Relaxed structures from a DFT study of interstitial H in amorphous Ga2O3

They can include metastable forms and reference structures, such as a clean host or a free molecule. Learned potentials proposed many of the starting structures, and made any amorphous part.

A periodic cell (Ga72HO108, charge +1), relaxed in HSE06:
181
Lattice="12.9577 0 0 0 12.9577 0 0 0 12.9577" pbc="T T T"
Ga 9.089 2.058 0.128
O 11.704 12.375 0.223
O 1.571 5.291 0.329
O 8.024 7.198 0.264
O 10.41 8.962 0.304
Ga 8.054 11.895 0.316
O 4.886 10.94 0.504
O 2.906 8.126 0.641
Ga 3.954 2.093 0.686
O 2.335 2.927 0.745
O 10.566 3.057 0.707
O 0.12 7.76 0.693
Ga 0.522 11.996 0.676
O 9.154 0.465 0.921
O 8.044 3.404 0.859
Ga 6.265 3.821 0.867
Ga 9.574 4.687 0.94
O 5.783 8.308 0.898
O 11.414 5.537 0.967
Ga 1.421 8.742 1.507
O 1.04 10.463 1.594
O 6.189 5.481 1.66
O 9.232 11.021 1.652
Ga 4.299 8.314 1.885
O 6.912 12.203 1.87
Ga 10.611 12.5 1.867
O 5.333 2.427 1.973
Ga 1.625 4.275 1.957
Ga 12.374 6.655 2.033
Ga 8.053 7.115 2.093
Ga 10.43 9.526 2.125
Ga 11.427 2.972 2.299
Ga 5.328 11.29 2.251
O 0.787 12.802 2.298
O 9.088 5.606 2.417
O 0.301 3.033 2.508
O 11.594 10.958 2.559
O 11.419 1.141 2.697
O 9.003 8.542 2.829
O 0.84 5.873 2.877
O 4.116 6.917 3.049
O 11.684 8.111 2.955
O 4.381 9.827 2.956
O 4.557 12.799 3.016
Ga 8.22 11.736 3.119
O 2.954 4.438 3.228
Ga 5.709 1.268 3.294
Ga 0.534 1.354 3.272
O 1.932 8.398 3.297
Ga 0.388 11.165 3.284
Ga 5.678 5.98 3.355
O 10.637 3.655 3.726
Ga 2.388 6.478 3.743
O 7.129 7.057 3.694
O 9.732 12.524 3.726
O 2.276 1.495 4.026
Ga 9.413 4.883 4.147
Ga 2.95 9.694 4.146
O 6.992 10.91 4.123
O 2.155 11.353 4.091
O 7.351 0.915 4.172
Ga 3.181 12.856 4.268
Ga 3.286 3.055 4.378
Ga 10.857 0.776 4.487
O 7.919 3.872 4.606
Ga 8.767 7.958 4.616
Ga 11.814 8.656 4.69
O 12.684 0.565 4.829
O 4.836 2.026 4.774
O 5.272 4.971 4.821
O 12.936 10.127 4.82
H 7.179 0.245 4.887
O 9.766 6.437 5.083
O 10.128 9.312 5.106
Ga 8.297 2.214 5.318
O 2.631 6.66 5.541
O 9.932 1.633 5.802
O 3.573 9.555 5.846
Ga 7.362 10.582 5.832
O 4.187 12.616 5.803
O 2.86 3.854 5.938
Ga 6.525 4.173 5.93
O 7.714 8.653 5.931
Ga 3.964 5.492 6.125
O 11.953 7.693 6.22
Ga 5.487 1.079 6.395
O 12.77 2.873 6.351
Ga 0.395 1.063 6.542
O 6.885 2.414 6.496
O 6.798 12.695 6.546
O 10.217 4.333 6.595
Ga 11.011 6.046 6.611
Ga 0.458 10.517 6.586
Ga 4.425 11 6.632
O 4.815 7.147 6.782
Ga 10.178 9.903 6.836
O 8.836 11.18 6.771
Ga 6.261 8.218 6.941
O 5.958 10.099 6.927
O 1.178 12.157 6.862
O 12.805 5.615 7.145
Ga 3.141 8.108 7.075
O 1.344 8.973 7.059
O 7.337 5.161 7.236
Ga 11.036 2.675 7.252
O 4.861 4.304 7.348
O 11.689 10.869 7.339
O 2.055 1.523 7.358
Ga 3.318 2.993 7.539
Ga 0.444 7.35 7.454
O 11.855 0.862 7.643
Ga 0.512 4.008 7.647
O 4.565 1.591 7.928
Ga 7.951 12.375 7.973
Ga 9.024 4.726 8.086
Ga 2.426 12.826 8.083
O 2.199 6.88 8.203
O 3.759 11.553 8.246
O 9.833 8.93 8.324
O 10.205 6.216 8.367
O 9.538 2.867 8.475
O 2.164 4.13 8.49
Ga 11.285 12.325 8.45
Ga 6.131 4.726 8.715
O 6.911 8.02 8.676
O 4.152 8.748 8.79
O 9.544 0.009 8.86
O 12.246 3.296 8.867
O 12.568 7.935 9.048
Ga 8.26 9.165 9.266
O 7.639 10.914 9.298
O 7.071 0.579 9.384
Ga 2.748 5.667 9.514
Ga 10.722 7.6 9.496
Ga 5.444 1.525 9.598
O 7.863 4.86 9.57
O 4.811 5.896 9.617
Ga 3.689 10.312 9.617
Ga 5.369 7.677 9.681
O 1.665 12.706 9.727
Ga 9.462 1.675 9.811
O 1.883 9.97 9.83
O 5.568 3.345 9.913
O 11.915 11.774 10.133
Ga 0.984 8.374 10.211
Ga 12.548 2.555 10.479
O 4.24 0.54 10.584
O 9.218 8.379 10.646
Ga 0.714 11.23 10.571
Ga 7.605 12.19 10.616
O 11.093 1.404 10.817
O 2.047 7.005 10.856
O 2.946 4.455 10.97
O 4.777 10.693 11.02
O 1.266 2.083 11.211
Ga 8.16 4.295 11.241
O 11.513 7.006 11.247
Ga 2.396 0.604 11.264
O 8.583 2.418 11.303
Ga 4.818 4.48 11.336
O 5.963 8.065 11.346
O 0.043 9.5 11.424
Ga 10.967 12.6 11.517
O 12.725 4.076 11.578
O 9.194 12.155 11.581
O 6.651 5.004 12.024
O 9.666 4.998 12.042
Ga 1.632 3.752 12.105
Ga 11.518 5.346 12.051
O 1.373 12.11 12.073
Ga 4.816 12.318 12.095
O 6.66 12.658 12.101
Ga 11.91 8.425 12.376
Ga 8.758 8.685 12.392
Ga 5.75 9.63 12.401
O 4.423 6.011 12.481
O 7.585 10.124 12.474
O 5.042 3.126 12.599
Ga 2.696 6.56 12.553
Ga 6.146 6.721 12.8
O 3.519 0.468 12.946

A periodic cell (Ga72HO108, charge -1), relaxed in r2SCAN:
181
Lattice="12.9577 0 0 0 12.9577 0 0 0 12.9577" pbc="T T T"
O 3.5 0.444 0.002
Ga 9.045 2.04 0.061
O 1.576 5.255 0.242
O 11.725 12.305 0.183
O 8.015 7.165 0.296
O 10.387 9.016 0.315
Ga 8.079 11.859 0.372
O 10.534 3.036 0.583
O 4.948 10.934 0.585
Ga 3.93 2.081 0.684
O 2.311 2.903 0.725
Ga 0.531 11.888 0.665
O 8.005 3.386 0.806
O 12.953 7.574 0.759
O 2.773 8.106 0.75
O 9.188 0.466 0.851
Ga 6.224 3.796 0.868
Ga 9.541 4.656 0.901
O 5.702 8.289 0.89
O 11.405 5.4 0.977
O 6.176 5.47 1.644
O 1.001 10.355 1.623
Ga 1.205 8.566 1.681
O 9.211 11.104 1.765
O 6.907 12.35 1.828
Ga 1.695 4.355 1.915
Ga 4.225 8.368 1.899
Ga 10.639 12.551 1.87
O 5.272 2.462 1.977
Ga 11.511 3.039 2.106
Ga 8.134 7.009 2.121
Ga 10.406 9.621 2.151
O 0.92 12.772 2.234
Ga 12.182 6.484 2.337
O 11.622 1.19 2.438
Ga 5.461 11.275 2.359
O 0.34 3.166 2.508
O 9.1 5.452 2.473
O 11.602 11.05 2.586
O 1.041 6.013 2.72
O 9.097 8.442 2.808
O 11.83 8.319 2.91
O 4.409 9.84 3.015
O 4.581 12.798 3.003
Ga 0.569 1.379 3.126
O 4.153 6.972 3.097
O 3.058 4.447 3.169
Ga 8.147 12.246 3.243
Ga 5.759 1.27 3.259
Ga 5.686 5.988 3.345
Ga 0.4 11.187 3.279
O 1.929 8.423 3.425
H 11.565 5.707 3.585
O 9.82 12.842 3.649
O 10.533 3.232 3.668
O 7.145 7.051 3.678
Ga 2.441 6.526 3.778
O 2.302 1.523 3.932
O 7.41 0.985 3.961
O 7.002 11.017 4.026
O 2.149 11.384 4.117
Ga 9.557 4.746 4.244
Ga 2.959 9.74 4.183
Ga 3.192 12.883 4.217
Ga 10.858 1.287 4.292
Ga 3.338 3.058 4.315
O 7.979 3.818 4.627
Ga 8.761 7.959 4.604
O 12.653 0.765 4.725
Ga 11.812 8.724 4.677
O 4.858 2.018 4.751
O 5.309 4.967 4.821
O 12.919 10.198 4.84
O 9.7 6.416 5.121
O 10.106 9.333 5.089
Ga 8.222 2.051 5.244
O 2.643 6.651 5.589
Ga 7.296 10.689 5.771
O 4.132 12.628 5.805
O 9.895 1.645 5.855
O 2.876 3.847 5.88
Ga 6.589 4.131 5.88
O 7.684 8.711 5.866
O 3.576 9.571 5.884
Ga 3.994 5.476 6.122
O 11.928 7.76 6.224
O 12.718 2.93 6.329
Ga 5.483 1.045 6.354
Ga 0.362 1.111 6.459
O 6.87 2.365 6.491
O 10.222 4.359 6.516
Ga 10.993 6.102 6.588
Ga 0.444 10.546 6.592
O 6.69 12.605 6.645
Ga 4.428 11.031 6.66
O 8.804 11.191 6.747
O 4.828 7.142 6.803
Ga 10.142 9.915 6.824
O 1.147 12.199 6.83
Ga 6.271 8.234 6.908
O 5.95 10.098 6.916
O 12.785 5.659 7.133
Ga 3.144 8.112 7.086
O 1.335 9 7.06
Ga 10.982 2.663 7.213
O 7.326 5.157 7.205
O 2.012 1.559 7.326
O 11.668 10.865 7.344
O 4.837 4.291 7.359
Ga 3.3 2.994 7.5
Ga 0.425 7.392 7.458
O 11.877 0.894 7.645
Ga 0.466 4.036 7.641
O 4.533 1.566 7.911
Ga 7.928 12.353 7.984
Ga 9.008 4.745 8.05
Ga 2.404 12.861 8.052
O 2.174 6.921 8.234
O 9.811 8.938 8.326
O 3.729 11.567 8.267
O 2.138 4.161 8.436
O 10.191 6.222 8.354
Ga 11.286 12.345 8.419
O 9.514 2.906 8.459
Ga 6.118 4.726 8.693
O 6.913 8.01 8.653
O 9.537 0.012 8.828
O 4.152 8.765 8.807
O 12.205 3.327 8.864
O 12.536 7.949 9.057
Ga 8.242 9.161 9.277
O 7.605 10.904 9.316
O 7.091 0.6 9.404
O 7.846 4.912 9.546
Ga 2.733 5.667 9.507
Ga 10.698 7.596 9.522
Ga 5.429 1.517 9.58
O 4.801 5.901 9.611
Ga 3.656 10.321 9.64
Ga 5.376 7.681 9.679
O 1.651 12.698 9.707
Ga 9.413 1.674 9.771
O 1.848 9.949 9.819
O 5.589 3.338 9.9
O 11.905 11.766 10.106
Ga 0.947 8.356 10.245
Ga 12.52 2.537 10.454
O 4.248 0.527 10.596
Ga 0.689 11.213 10.562
Ga 7.598 12.188 10.637
O 9.187 8.353 10.659
O 11.053 1.392 10.789
O 2.952 4.391 10.899
O 2.035 6.998 10.868
O 4.722 10.679 11.078
O 1.245 2.046 11.189
O 8.533 2.431 11.249
Ga 8.129 4.316 11.213
Ga 2.397 0.57 11.256
Ga 4.803 4.483 11.317
O 11.493 6.995 11.263
O 5.992 8.066 11.343
O 0.022 9.472 11.471
Ga 10.957 12.58 11.507
O 12.714 4.052 11.555
O 9.197 12.09 11.566
O 6.615 5.017 11.999
O 9.632 5.03 12.008
Ga 1.634 3.723 12.063
Ga 11.52 5.328 12.069
O 1.403 12.048 12.062
O 6.664 12.647 12.119
Ga 4.822 12.302 12.162
Ga 8.753 8.664 12.423
Ga 5.74 9.619 12.435
O 4.38 6.023 12.469
Ga 11.904 8.38 12.459
O 7.581 10.101 12.526
O 5.018 3.11 12.571
Ga 2.657 6.604 12.591
Ga 6.115 6.708 12.828

A periodic cell (Ga72HO108, charge -1), relaxed in HSE06:
181
Lattice="12.9577 0 0 0 12.9577 0 0 0 12.9577" pbc="T T T"
Ga 9.053 2.047 0.071
O 1.598 5.26 0.249
O 11.72 12.302 0.192
O 8.014 7.176 0.3
O 10.385 9.006 0.319
Ga 8.082 11.858 0.368
O 10.534 3.047 0.606
O 4.946 10.932 0.571
Ga 3.937 2.086 0.672
O 2.323 2.912 0.721
O 2.786 8.103 0.735
Ga 0.523 11.894 0.675
O 8.008 3.4 0.783
O 12.956 7.589 0.77
O 9.187 0.469 0.851
Ga 6.227 3.798 0.864
Ga 9.55 4.669 0.892
O 5.699 8.288 0.874
O 11.39 5.439 0.959
O 6.166 5.465 1.639
O 0.991 10.355 1.62
Ga 1.23 8.574 1.66
O 9.218 11.106 1.757
O 6.909 12.33 1.821
Ga 1.695 4.349 1.917
Ga 4.233 8.358 1.891
Ga 10.633 12.542 1.877
O 5.282 2.448 1.957
Ga 11.51 3.023 2.122
Ga 8.141 7.027 2.122
Ga 10.404 9.617 2.153
O 0.899 12.763 2.25
Ga 12.184 6.489 2.33
Ga 5.452 11.275 2.34
O 11.616 1.182 2.451
O 0.342 3.148 2.492
O 9.095 5.461 2.458
O 11.597 11.041 2.593
O 1.036 5.999 2.728
O 9.093 8.453 2.825
O 11.81 8.306 2.92
O 4.415 9.834 3.001
O 4.583 12.791 2.999
Ga 0.566 1.372 3.138
O 4.153 6.961 3.082
O 3.05 4.432 3.175
Ga 8.14 12.253 3.236
Ga 5.752 1.268 3.251
Ga 5.69 5.988 3.339
Ga 0.397 11.169 3.279
O 1.945 8.42 3.402
H 11.554 5.688 3.568
O 9.812 12.84 3.65
O 10.536 3.236 3.672
O 7.146 7.049 3.668
Ga 2.443 6.52 3.769
O 7.412 1.002 3.932
O 2.3 1.509 3.931
O 7.008 11.036 4.034
O 2.155 11.375 4.105
Ga 9.561 4.76 4.214
Ga 2.968 9.736 4.169
Ga 3.197 12.876 4.214
Ga 10.855 1.277 4.298
Ga 3.326 3.045 4.318
O 7.995 3.833 4.624
Ga 8.759 7.956 4.617
O 12.649 0.792 4.739
O 4.844 1.999 4.736
Ga 11.811 8.712 4.683
O 5.325 4.976 4.822
O 12.921 10.186 4.843
O 9.703 6.41 5.119
O 10.113 9.311 5.119
Ga 8.218 2.062 5.22
O 2.657 6.641 5.574
O 9.885 1.656 5.843
Ga 7.291 10.711 5.774
O 4.139 12.619 5.797
O 2.892 3.839 5.881
Ga 6.608 4.146 5.872
O 7.667 8.724 5.854
O 3.559 9.568 5.877
Ga 4.005 5.474 6.118
O 11.956 7.721 6.204
Ga 5.484 1.046 6.346
O 12.716 2.933 6.363
Ga 0.354 1.116 6.475
O 6.861 2.374 6.453
O 10.226 4.361 6.542
Ga 10.997 6.093 6.597
Ga 0.433 10.537 6.597
O 6.707 12.624 6.639
Ga 4.402 11.026 6.657
O 4.829 7.158 6.791
Ga 10.132 9.926 6.835
O 8.795 11.194 6.759
O 1.127 12.193 6.838
Ga 6.262 8.258 6.907
O 5.935 10.117 6.901
Ga 3.142 8.103 7.076
O 1.329 8.998 7.073
Ga 10.974 2.662 7.209
O 7.329 5.142 7.218
O 12.777 5.653 7.182
O 2.012 1.546 7.333
O 4.831 4.304 7.365
O 11.659 10.867 7.352
Ga 3.299 2.994 7.499
Ga 0.426 7.386 7.469
O 11.859 0.888 7.642
Ga 0.456 4.032 7.679
O 4.542 1.581 7.898
Ga 7.923 12.362 7.993
Ga 9.013 4.743 8.061
Ga 2.373 12.848 8.063
O 2.182 6.91 8.219
O 9.811 8.942 8.331
O 3.7 11.557 8.261
O 2.142 4.154 8.44
O 10.183 6.233 8.356
Ga 11.281 12.345 8.43
O 9.529 2.904 8.469
O 6.906 8.035 8.648
Ga 6.117 4.717 8.693
O 9.533 0.018 8.847
O 4.149 8.763 8.807
O 12.215 3.306 8.895
O 12.538 7.951 9.064
Ga 8.244 9.166 9.279
O 7.619 10.91 9.323
O 7.069 0.586 9.402
O 7.846 4.886 9.548
Ga 2.743 5.668 9.498
Ga 10.698 7.6 9.52
Ga 5.419 1.515 9.571
O 4.806 5.906 9.605
Ga 3.651 10.315 9.638
Ga 5.377 7.684 9.674
O 1.642 12.696 9.722
Ga 9.454 1.683 9.784
O 1.847 9.951 9.846
O 5.578 3.335 9.897
O 11.905 11.768 10.115
Ga 0.94 8.361 10.255
Ga 12.533 2.535 10.484
O 4.239 0.526 10.587
Ga 0.687 11.214 10.579
Ga 7.604 12.199 10.635
O 9.19 8.361 10.658
O 11.071 1.385 10.81
O 2.953 4.409 10.902
O 2.032 7.002 10.86
O 4.716 10.677 11.072
O 1.26 2.054 11.199
Ga 8.131 4.307 11.217
Ga 2.397 0.572 11.262
O 8.556 2.425 11.253
Ga 4.807 4.489 11.312
O 11.492 7 11.261
O 5.993 8.071 11.335
O 0.013 9.469 11.477
Ga 10.956 12.573 11.518
O 12.72 4.054 11.575
O 9.195 12.097 11.572
O 6.62 5.022 11.991
O 9.639 5.019 11.999
Ga 1.645 3.733 12.068
Ga 11.52 5.334 12.061
O 1.39 12.062 12.073
Ga 4.823 12.298 12.147
O 6.662 12.635 12.113
Ga 8.754 8.666 12.42
Ga 5.746 9.621 12.427
O 4.39 6.031 12.45
Ga 11.901 8.375 12.466
O 7.584 10.099 12.527
O 5.019 3.125 12.57
Ga 2.668 6.602 12.574
Ga 6.121 6.711 12.817
O 3.513 0.451 12.945

A periodic cell (Ga72HO108, charge -1), relaxed in r2SCAN:
181
Lattice="12.9577 0 0 0 12.9577 0 0 0 12.9577" pbc="T T T"
O 3.47 0.488 0.024
Ga 9.162 2.079 0.052
O 8.039 7.135 0.224
O 11.73 12.415 0.197
O 1.491 5.34 0.286
O 10.418 8.92 0.278
O 8.098 3.599 0.43
Ga 8.095 11.882 0.365
O 2.931 8.154 0.65
O 4.947 10.931 0.609
O 2.127 2.953 0.69
O 10.597 3.105 0.706
O 0.152 7.816 0.653
Ga 0.543 12.026 0.66
Ga 3.733 2.114 0.824
Ga 9.649 4.784 0.828
O 11.41 5.64 0.845
O 9.149 0.547 0.949
O 5.817 8.261 0.917
Ga 6.381 3.685 1.146
Ga 1.441 8.772 1.52
O 9.323 11.065 1.545
O 1.097 10.504 1.586
O 6.238 5.431 1.692
O 6.952 12.245 1.847
Ga 1.514 4.334 1.939
Ga 4.326 8.301 1.909
Ga 10.59 12.475 1.854
Ga 12.334 6.73 1.972
Ga 8.043 7.072 2.063
Ga 10.384 9.592 2.096
H 6.702 2.491 2.2
Ga 11.389 2.937 2.333
O 0.831 12.855 2.268
O 9.094 5.556 2.381
Ga 5.457 11.252 2.398
O 4.313 2.458 2.521
O 11.643 10.982 2.542
O 0.263 3.045 2.575
O 11.394 1.111 2.704
O 8.988 8.526 2.764
O 0.738 5.926 2.861
O 11.661 8.172 2.903
O 4.411 9.792 3.005
O 4.133 6.915 3.083
O 4.662 12.788 3.09
O 2.808 4.566 3.242
Ga 0.564 1.364 3.309
Ga 5.695 1.425 3.297
O 1.928 8.385 3.308
Ga 0.418 11.214 3.279
Ga 5.69 5.969 3.375
Ga 8.01 12.275 3.362
Ga 2.361 6.434 3.745
O 7.148 7.041 3.69
O 10.642 3.658 3.758
O 9.756 12.421 3.777
O 7.389 0.988 4.016
O 6.928 10.964 4.074
O 2.181 11.36 4.076
O 2.242 1.469 4.162
Ga 3.394 3.029 4.181
Ga 9.384 4.861 4.155
Ga 2.951 9.687 4.16
Ga 3.233 12.862 4.271
Ga 10.87 0.705 4.498
O 7.907 3.842 4.625
Ga 8.778 7.977 4.562
Ga 11.834 8.669 4.647
O 12.698 0.463 4.811
O 5.295 4.912 4.807
O 0.008 10.129 4.798
O 4.921 2.016 4.918
O 9.762 6.441 5.048
O 10.144 9.315 5.055
Ga 8.266 2.103 5.231
O 2.621 6.638 5.559
O 9.946 1.615 5.773
O 2.935 3.795 5.826
Ga 7.301 10.638 5.806
O 7.735 8.669 5.887
O 3.586 9.539 5.857
O 4.137 12.587 5.864
Ga 6.529 4.076 5.972
Ga 3.973 5.433 6.089
O 11.964 7.682 6.17
O 12.803 2.835 6.264
Ga 5.56 1.004 6.394
Ga 0.442 1.023 6.503
O 10.229 4.329 6.548
O 6.984 2.324 6.561
Ga 11.014 6.037 6.566
Ga 0.483 10.501 6.568
Ga 4.462 10.975 6.66
O 8.827 11.165 6.743
O 6.704 12.527 6.672
O 4.835 7.097 6.756
Ga 10.166 9.896 6.788
Ga 6.307 8.15 6.9
O 5.963 10.012 6.933
O 1.219 12.132 6.868
O 1.36 8.949 7.018
O 12.829 5.588 7.079
Ga 3.168 8.077 7.061
Ga 11.053 2.656 7.165
O 7.338 5.144 7.242
O 4.91 4.235 7.341
O 11.697 10.847 7.295
O 2.062 1.52 7.366
Ga 3.37 2.941 7.444
Ga 0.47 7.321 7.394
O 11.89 0.843 7.606
Ga 0.57 3.979 7.558
O 4.585 1.525 7.936
Ga 7.951 12.316 8.006
Ga 9.026 4.681 8.067
Ga 2.507 12.821 8.054
O 2.2 6.89 8.227
O 10.212 6.197 8.337
O 9.838 8.926 8.293
O 3.826 11.54 8.288
O 9.592 2.834 8.418
O 2.229 4.13 8.405
Ga 11.309 12.305 8.409
O 6.939 7.965 8.658
O 12.29 3.29 8.778
Ga 6.132 4.674 8.774
O 4.174 8.741 8.782
O 9.566 12.924 8.828
O 12.58 7.937 8.972
Ga 8.265 9.135 9.252
O 7.639 10.878 9.333
O 7.096 0.553 9.413
Ga 10.74 7.597 9.447
Ga 2.818 5.629 9.494
Ga 5.447 1.477 9.609
O 7.879 4.707 9.568
O 4.8 5.893 9.557
Ga 3.719 10.294 9.647
Ga 9.475 1.642 9.749
Ga 5.381 7.652 9.66
O 1.697 12.69 9.691
O 1.903 9.948 9.773
O 5.527 3.288 10.003
Ga 1.01 8.338 10.144
O 11.931 11.754 10.097
Ga 12.578 2.525 10.38
Ga 0.739 11.213 10.528
O 4.261 0.503 10.632
O 9.226 8.344 10.625
Ga 7.605 12.165 10.659
O 11.128 1.39 10.758
O 2.069 6.982 10.844
O 2.988 4.396 10.969
O 1.279 2.075 11.139
O 4.736 10.685 11.106
Ga 2.41 0.593 11.24
O 8.621 2.349 11.234
O 11.581 7.049 11.17
Ga 8.128 4.244 11.312
O 5.911 8.065 11.348
O 0.068 9.5 11.358
O 12.729 4.081 11.467
Ga 4.827 4.369 11.506
Ga 10.993 12.594 11.487
O 9.216 12.165 11.589
O 6.572 5.1 11.843
O 9.727 5.024 11.899
Ga 11.554 5.379 11.929
Ga 1.585 3.78 12.047
O 1.389 12.092 12.042
O 6.667 12.642 12.14
Ga 4.814 12.319 12.205
Ga 11.93 8.457 12.337
Ga 8.763 8.653 12.378
Ga 5.752 9.626 12.444
O 7.594 10.098 12.457
O 4.374 5.965 12.578
Ga 2.674 6.588 12.569
Ga 6.121 6.691 12.762
O 5.073 3.089 12.908

A periodic cell (Ga72HO108, charge -1), relaxed in HSE06:
181
Lattice="12.9577 0 0 0 12.9577 0 0 0 12.9577" pbc="T T T"
O 3.481 0.494 0.005
Ga 9.157 2.083 0.065
O 8.028 7.157 0.228
O 11.721 12.411 0.204
O 1.509 5.339 0.285
O 10.413 8.924 0.281
O 8.094 3.599 0.425
Ga 8.096 11.877 0.36
O 2.924 8.145 0.645
O 4.944 10.932 0.593
O 2.143 2.961 0.678
O 10.581 3.103 0.741
O 0.14 7.814 0.668
Ga 0.526 12.015 0.669
Ga 3.741 2.116 0.811
Ga 9.651 4.779 0.839
O 9.146 0.544 0.944
O 11.409 5.642 0.853
O 5.799 8.263 0.897
Ga 6.376 3.693 1.137
Ga 1.44 8.762 1.517
O 9.325 11.068 1.544
O 1.081 10.491 1.585
O 6.226 5.429 1.687
O 6.954 12.223 1.84
Ga 1.526 4.325 1.933
Ga 4.319 8.292 1.898
Ga 10.584 12.477 1.857
Ga 12.337 6.719 1.987
Ga 8.052 7.093 2.062
Ga 10.383 9.595 2.097
H 6.706 2.496 2.186
O 0.801 12.836 2.28
Ga 11.405 2.947 2.352
O 9.073 5.565 2.37
Ga 5.451 11.247 2.378
O 4.322 2.441 2.507
O 11.637 10.977 2.547
O 0.282 3.018 2.553
O 11.37 1.124 2.72
O 8.999 8.531 2.779
O 0.757 5.918 2.851
O 11.661 8.158 2.916
O 4.414 9.784 2.99
O 4.135 6.906 3.069
O 4.663 12.775 3.079
O 2.813 4.549 3.238
Ga 0.572 1.354 3.312
Ga 5.693 1.407 3.285
O 1.941 8.38 3.297
Ga 0.416 11.192 3.279
Ga 5.698 5.975 3.366
Ga 8.01 12.269 3.351
O 10.74 3.797 3.739
Ga 2.373 6.419 3.738
O 7.143 7.06 3.672
O 9.753 12.414 3.779
O 7.399 0.997 3.978
O 2.254 1.453 4.143
Ga 9.396 4.888 4.141
Ga 2.959 9.682 4.145
O 6.928 10.98 4.081
O 2.186 11.35 4.066
Ga 3.4 3.01 4.168
Ga 3.243 12.851 4.267
Ga 10.874 0.684 4.502
O 7.941 3.85 4.621
Ga 8.767 7.988 4.576
Ga 11.829 8.659 4.656
O 12.7 0.485 4.818
O 5.329 4.925 4.808
O 0.003 10.121 4.803
O 4.917 1.984 4.899
O 9.738 6.451 5.067
O 10.149 9.302 5.083
Ga 8.261 2.101 5.205
O 2.644 6.619 5.546
O 9.951 1.646 5.731
O 2.971 3.78 5.813
O 3.567 9.527 5.849
Ga 7.288 10.671 5.814
O 7.709 8.695 5.876
O 4.15 12.57 5.852
Ga 6.557 4.09 5.967
Ga 3.996 5.424 6.082
O 11.985 7.649 6.156
O 12.806 2.84 6.295
Ga 5.562 1.002 6.386
Ga 0.433 1.029 6.514
O 6.98 2.33 6.522
O 10.238 4.334 6.571
Ga 11.014 6.035 6.579
Ga 0.468 10.49 6.574
O 4.84 7.11 6.747
Ga 4.422 10.962 6.659
O 6.733 12.553 6.664
Ga 10.153 9.903 6.801
O 8.82 11.167 6.757
Ga 6.292 8.185 6.9
O 5.944 10.041 6.925
O 1.193 12.124 6.876
Ga 3.161 8.057 7.045
O 1.35 8.944 7.03
O 12.82 5.586 7.126
Ga 11.051 2.66 7.161
O 4.917 4.244 7.338
O 7.35 5.127 7.259
O 11.687 10.845 7.308
O 2.065 1.502 7.364
Ga 3.372 2.937 7.433
Ga 0.465 7.318 7.414
O 11.868 0.835 7.59
Ga 0.56 3.98 7.594
O 4.599 1.542 7.922
Ga 7.951 12.325 8.017
Ga 9.035 4.678 8.081
Ga 2.466 12.805 8.069
O 2.206 6.877 8.213
O 10.208 6.202 8.345
O 9.835 8.925 8.298
O 3.785 11.528 8.281
O 9.602 2.829 8.42
O 2.237 4.123 8.396
Ga 11.305 12.306 8.419
O 6.93 7.992 8.651
O 12.298 3.269 8.804
Ga 6.136 4.667 8.775
O 4.167 8.739 8.781
O 9.565 12.932 8.844
O 12.578 7.937 8.989
Ga 8.265 9.141 9.254
O 7.652 10.886 9.339
O 7.079 0.547 9.413
Ga 2.828 5.628 9.482
O 4.808 5.897 9.548
Ga 10.735 7.598 9.453
Ga 5.438 1.478 9.602
O 7.883 4.692 9.576
Ga 3.708 10.286 9.646
Ga 5.381 7.656 9.653
O 1.68 12.688 9.709
Ga 9.503 1.652 9.761
O 1.897 9.948 9.807
O 5.523 3.287 10
O 11.928 11.757 10.105
Ga 0.998 8.344 10.164
Ga 12.583 2.524 10.408
O 4.251 0.503 10.62
O 9.226 8.353 10.625
Ga 0.731 11.212 10.55
Ga 7.608 12.176 10.658
O 11.139 1.383 10.772
O 2.064 6.987 10.837
O 2.989 4.409 10.962
O 1.288 2.082 11.144
O 4.729 10.683 11.097
Ga 2.406 0.594 11.248
O 8.643 2.351 11.241
O 11.573 7.046 11.18
Ga 8.134 4.244 11.321
O 5.914 8.069 11.337
O 0.053 9.497 11.372
O 12.728 4.08 11.488
Ga 4.831 4.375 11.499
Ga 10.988 12.59 11.495
O 9.213 12.165 11.591
O 6.576 5.102 11.842
O 9.731 5.018 11.916
Ga 11.553 5.38 11.943
Ga 1.594 3.789 12.044
O 1.373 12.103 12.056
O 6.663 12.634 12.135
Ga 4.814 12.315 12.188
Ga 11.923 8.447 12.35
Ga 8.762 8.661 12.375
Ga 5.752 9.628 12.433
O 7.592 10.098 12.457
O 4.379 5.973 12.553
Ga 2.679 6.586 12.554
Ga 6.122 6.697 12.75
O 5.07 3.1 12.901
